Relaxed surfaces of Pd5SnP (P4/mmm)

Miller indices refer to the conventional cell with roughly a = 4.0 Å, c = 7.0 Å. A slab's termination, or an adsorbate's site, needn't be the most stable one. Unless it was free, the lattice is the bulk crystal's, which may come from another functional.

A (001) slab (4 P, 20 Pd and 4 Sn atoms), relaxed in RPBE with the first 10 atoms held:
28
Lattice="5.6802 0 0 0 5.6802 0 0 0 26.3634" pbc="T T F"
P 0 0 10.695
P 2.84 2.84 10.695
Pd 1.42 1.42 12.114
Pd 4.26 1.42 12.114
Pd 1.42 4.26 12.114
Pd 4.26 4.26 12.114
Pd 0 0 14.25
Sn 2.84 0 14.25
Sn 0 2.84 14.25
Pd 2.84 2.84 14.25
Pd 0 0 7.117
Pd 2.84 2.84 7.117
Sn 2.84 0 7.155
Sn 0 2.84 7.155
Pd 1.415 1.425 9.268
Pd 4.255 1.415 9.268
Pd 1.425 4.265 9.268
Pd 4.265 4.255 9.268
Pd 1.698 1.142 16.414
Pd 4.538 1.698 16.414
Pd 1.142 3.982 16.414
Pd 3.982 4.538 16.414
P 0 0 17.921
P 2.84 2.84 17.921
Pd 3.829 0.989 19.008
Pd 0.989 1.851 19.008
Pd 4.691 3.829 19.008
Pd 1.851 4.691 19.008

A (001) slab with OH added as an adsorbate (1 H, 1 O, 4 P, 20 Pd and 4 Sn atoms), relaxed in RPBE with the first 20 atoms held:
30
Lattice="5.6802 0 0 0 5.6802 0 0 0 26.3634" pbc="T T F"
Pd 3.829 0.989 6.106
Pd 0.989 1.851 6.106
Pd 4.691 3.829 6.106
Pd 1.851 4.691 6.106
P 0 0 7.193
P 2.84 2.84 7.193
Pd 1.698 1.142 8.699
Pd 4.538 1.698 8.699
Pd 1.142 3.982 8.699
Pd 3.982 4.538 8.699
Pd 0 0 10.864
Sn 2.84 0 10.864
Sn 0 2.84 10.864
Pd 2.84 2.84 10.864
Pd 1.42 1.42 13
Pd 4.26 1.42 13
Pd 1.42 4.26 13
Pd 4.26 4.26 13
P 0 0 14.419
P 2.84 2.84 14.419
Pd 4.24 1.394 15.816
Pd 4.265 4.258 15.806
Pd 1.397 1.415 15.893
Pd 1.419 4.286 15.878
Sn 0.03 2.832 17.927
Pd 2.915 2.867 17.927
Sn 2.631 0.021 18.032
Pd 5.301 5.651 18.05
O 1.333 0.139 19.738
H 1.365 4.992 20.253
